Relaxed point defects in TiIrSb (F-43m)

Each is one defect in a periodic cell, named by the atoms that it adds and removes. Nearby atoms may have rearranged, and its site needn't be the most stable one. Unless it was free, the lattice is the bulk crystal's, which may come from another functional.

One interstitial H atom (HIr36Sb36Ti36, charge -1), loosely relaxed in r2SCAN:
109
Lattice="0 -6.1365 12.2731 12.2731 0 6.1365 -6.1365 12.2731 0" pbc="T T T"
Ti -0.004 -0.001 0.017
Ir 1.524 1.531 1.537
Ir -1.536 4.61 1.522
Sb -3.05 9.185 3.048
Sb 0.003 -0.006 3.109
Ti 3.058 -0.014 3.074
Sb 6.12 -0.006 3.075
Ti -0.013 3.069 3.056
Sb 3.06 3.06 3.075
Ti -3.067 6.141 3.062
Sb 0.003 6.133 3.062
Ti 0.003 9.203 3.063
Ir -1.573 1.576 4.544
Ir 1.58 -1.58 4.559
Ir 4.595 1.532 4.616
Ir 1.54 4.613 4.601
Ir -1.526 7.665 4.597
Ir 4.602 7.676 4.603
Ir 1.528 10.736 4.602
Sb 0.004 -3.028 6.136
Sb 3.022 -0.005 6.136
Ti 6.118 0.003 6.14
Sb 9.192 -0.004 6.142
Ti -3.051 3.062 6.137
Sb 0.008 3.081 6.132
Sb 6.129 3.072 6.141
Ti 9.197 3.07 6.135
Sb -3.068 6.139 6.137
Ti 0.003 6.145 6.136
Sb 3.068 6.143 6.138
Ti 6.135 6.145 6.135
Ti -3.075 9.209 6.125
Sb -0.008 9.207 6.14
Ti 3.068 9.212 6.143
Sb 6.135 9.21 6.14
Ti 3.081 3.076 6.154
Ti -0.152 0.15 6.284
H -1.17 1.143 7.277
Ir 4.598 -1.523 7.67
Ir 7.657 1.539 7.669
Ir 1.589 1.577 7.711
Ir -1.523 4.613 7.67
Ir 4.609 4.622 7.676
Ir -4.611 7.67 7.671
Ir 1.537 7.681 7.675
Ir 7.673 7.668 7.659
Ir 4.603 10.747 7.673
Ti -0.017 -3.084 9.206
Sb 3.062 -3.066 9.199
Ti 6.129 -3.063 9.203
Sb 0.007 -0.006 9.214
Ti 3.082 0.016 9.208
Sb 6.135 0 9.208
Ti 9.203 0.016 9.195
Sb -3.058 3.064 9.197
Ti 0.022 3.074 9.21
Sb 3.092 3.096 9.229
Ti 6.137 3.079 9.209
Sb 9.181 3.094 9.184
Ti -3.072 6.139 9.201
Sb -0.001 6.145 9.207
Ti 3.073 6.155 9.212
Sb 6.137 6.155 9.209
Sb 3.073 9.213 9.215
Ti 6.152 9.214 9.212
Ir 1.535 -1.536 10.745
Ir 7.661 -1.539 10.739
Ir -1.524 1.534 10.742
Ir -4.599 4.599 10.737
Ir 1.534 4.616 10.743
Ir 7.667 4.617 10.738
Ir -1.542 7.673 10.738
Ir 4.611 1.54 10.751
Ir 4.603 7.676 10.752
Sb -0.003 -3.072 12.271
Ti 3.062 -3.073 12.276
Sb 6.131 -3.072 12.274
Ti 9.2 -3.083 12.294
Ti 0.004 0.002 12.272
Sb 3.07 -0.002 12.273
Ti 6.133 -0.001 12.276
Sb 9.192 -0.009 12.266
Ti -3.066 3.068 12.262
Sb 0.004 3.069 12.267
Ti 3.072 3.074 12.279
Sb 6.144 3.079 12.277
Sb -3.074 6.136 12.276
Ti -0.009 6.139 12.272
Sb 3.069 6.138 12.281
Ti 6.135 6.153 12.281
Ir 7.653 -4.614 13.813
Ir 10.697 -1.594 13.848
Ir 4.597 -1.538 13.812
Ir 1.538 1.538 13.805
Ir 7.664 1.531 13.803
Ir -1.53 4.599 13.798
Ir 4.6 4.604 13.814
Ti 6.122 -3.072 15.347
Ti 3.071 0.001 15.341
Sb 6.135 0 15.341
Ti 9.216 0.002 15.328
Sb 3.066 3.067 15.345
Ti 6.14 3.069 15.342
Ti 3.059 6.128 15.347
Sb 6.133 6.135 15.349
Sb 9.175 -3.093 15.364
Ir 10.73 -4.612 16.887
Ir 7.66 -1.532 16.879
Sb 9.203 0.002 18.395
